Relaxed surfaces of Pt (Fm-3m)

Miller indices refer to the conventional cell with roughly a = 3.9 Å. A slab's termination, or an adsorbate's site, needn't be the most stable one. Unless it was free, the lattice is the bulk crystal's, which may come from another functional.

A (111) slab (Pt4), relaxed in RPBE:
4
Lattice="2.8233 0 0 -1.4116 2.445 0 0 0 21.1356" pbc="T T F"
Pt 0 0 7.104
Pt 0 1.63 9.426
Pt 1.412 0.815 11.709
Pt 0 0 14.032

A (111) slab with H added as an adsorbate (HPt28), relaxed in RPBE with the first 14 atoms held:
29
Lattice="-1.4116 7.3351 0 -7.0582 2.445 0 0 0 21.1356" pbc="T T F"
Pt 0 0 5.854
Pt -4.235 2.445 5.854
Pt -1.412 2.445 5.854
Pt -5.647 4.89 5.854
Pt -2.823 4.89 5.854
Pt -7.058 7.335 5.854
Pt -4.235 7.335 5.854
Pt -2.823 1.63 8.176
Pt -7.058 4.075 8.176
Pt -4.235 4.075 8.176
Pt -1.412 4.075 8.176
Pt -5.647 6.52 8.176
Pt -2.823 6.52 8.176
Pt -7.058 8.965 8.176
Pt -2.823 3.26 10.447
Pt -1.396 0.807 10.475
Pt -5.662 3.251 10.475
Pt -7.062 5.714 10.451
Pt -4.24 5.697 10.451
Pt -1.412 5.723 10.475
Pt -5.637 8.149 10.451
Pt -4.235 2.449 12.762
Pt -1.415 2.443 12.762
Pt -5.638 4.891 12.763
Pt -2.82 4.888 12.762
Pt -7.061 7.327 12.763
Pt -4.24 7.342 12.763
Pt 0 0 12.918
H 0 0 14.471

A (111) slab with H added as an adsorbate (HPt28), relaxed in RPBE with the first 14 atoms held:
29
Lattice="-1.4116 7.3351 0 -7.0582 2.445 0 0 0 21.1356" pbc="T T F"
Pt 0 0 5.854
Pt -4.235 2.445 5.854
Pt -1.412 2.445 5.854
Pt -5.647 4.89 5.854
Pt -2.823 4.89 5.854
Pt -7.058 7.335 5.854
Pt -4.235 7.335 5.854
Pt -2.823 1.63 8.176
Pt -7.058 4.075 8.176
Pt -4.235 4.075 8.176
Pt -1.412 4.075 8.176
Pt -5.647 6.52 8.176
Pt -2.823 6.52 8.176
Pt -7.058 8.965 8.176
Pt -1.412 5.705 10.445
Pt -1.412 0.817 10.467
Pt -5.634 3.257 10.455
Pt -2.825 3.259 10.467
Pt -7.067 5.696 10.455
Pt -4.239 5.718 10.455
Pt -5.645 8.149 10.467
Pt -4.267 2.465 12.817
Pt -1.378 2.463 12.817
Pt -5.647 4.89 12.769
Pt -2.824 4.913 12.766
Pt -7.077 7.323 12.766
Pt -4.236 7.297 12.817
Pt -8.45 9.77 12.766
H -2.823 1.63 13.654

A (111) slab with H added as an adsorbate (HPt28), relaxed in RPBE with the first 14 atoms held:
29
Lattice="-1.4116 7.3351 0 -7.0582 2.445 0 0 0 21.1356" pbc="T T F"
Pt 0 0 5.854
Pt -4.235 2.445 5.854
Pt -1.412 2.445 5.854
Pt -5.647 4.89 5.854
Pt -2.823 4.89 5.854
Pt -7.058 7.335 5.854
Pt -4.235 7.335 5.854
Pt -2.823 1.63 8.176
Pt -7.058 4.075 8.176
Pt -4.235 4.075 8.176
Pt -1.412 4.075 8.176
Pt -5.647 6.52 8.176
Pt -2.823 6.52 8.176
Pt -7.058 8.965 8.176
Pt -1.412 0.815 10.471
Pt -5.651 3.26 10.455
Pt -2.821 3.256 10.455
Pt -7.066 5.702 10.457
Pt -4.233 5.709 10.455
Pt -1.41 5.713 10.457
Pt -5.64 8.145 10.457
Pt -4.255 2.454 12.763
Pt -1.41 2.475 12.827
Pt -5.628 4.903 12.763
Pt -2.821 4.868 12.763
Pt -7.058 7.335 12.77
Pt -4.262 7.322 12.827
Pt -8.445 9.763 12.827
H -1.412 0.815 13.675

A (111) slab with S added as an adsorbate (Pt28S), relaxed in RPBE with the first 14 atoms held:
29
Lattice="-1.4116 7.3351 0 -7.0582 2.445 0 0 0 21.1356" pbc="T T F"
Pt 0 0 5.854
Pt -4.235 2.445 5.854
Pt -1.412 2.445 5.854
Pt -5.647 4.89 5.854
Pt -2.823 4.89 5.854
Pt -7.058 7.335 5.854
Pt -4.235 7.335 5.854
Pt -2.823 1.63 8.176
Pt -7.058 4.075 8.176
Pt -4.235 4.075 8.176
Pt -1.412 4.075 8.176
Pt -5.647 6.52 8.176
Pt -2.823 6.52 8.176
Pt -7.058 8.965 8.176
Pt -1.412 5.704 10.429
Pt -1.411 0.817 10.471
Pt -5.603 3.248 10.482
Pt -2.827 3.258 10.471
Pt -7.09 5.672 10.482
Pt -4.248 5.747 10.481
Pt -5.644 8.147 10.471
Pt -2.814 4.901 12.746
Pt -7.076 7.335 12.746
Pt -8.464 9.762 12.747
Pt -5.647 4.888 12.78
Pt -4.326 2.495 12.878
Pt -1.322 2.495 12.878
Pt -4.235 7.229 12.878
S -2.824 1.628 14.346

A (111) slab with S added as an adsorbate (Pt28S), relaxed in RPBE with the first 14 atoms held:
29
Lattice="-1.4116 7.3351 0 -7.0582 2.445 0 0 0 21.1356" pbc="T T F"
Pt 0 0 5.854
Pt -4.235 2.445 5.854
Pt -1.412 2.445 5.854
Pt -5.647 4.89 5.854
Pt -2.823 4.89 5.854
Pt -7.058 7.335 5.854
Pt -4.235 7.335 5.854
Pt -2.823 1.63 8.176
Pt -7.058 4.075 8.176
Pt -4.235 4.075 8.176
Pt -1.412 4.075 8.176
Pt -5.647 6.52 8.176
Pt -2.823 6.52 8.176
Pt -7.058 8.965 8.176
Pt -1.412 0.815 10.473
Pt -5.655 3.251 10.461
Pt -2.811 3.257 10.461
Pt -7.084 5.7 10.473
Pt -4.238 5.717 10.461
Pt -1.403 5.73 10.473
Pt -5.629 8.13 10.473
Pt -4.257 2.468 12.758
Pt -5.615 4.898 12.758
Pt -2.832 4.859 12.758
Pt -7.058 7.335 12.782
Pt -1.398 2.514 12.888
Pt -4.302 7.313 12.888
Pt -8.417 9.733 12.888
S -1.412 0.815 14.395
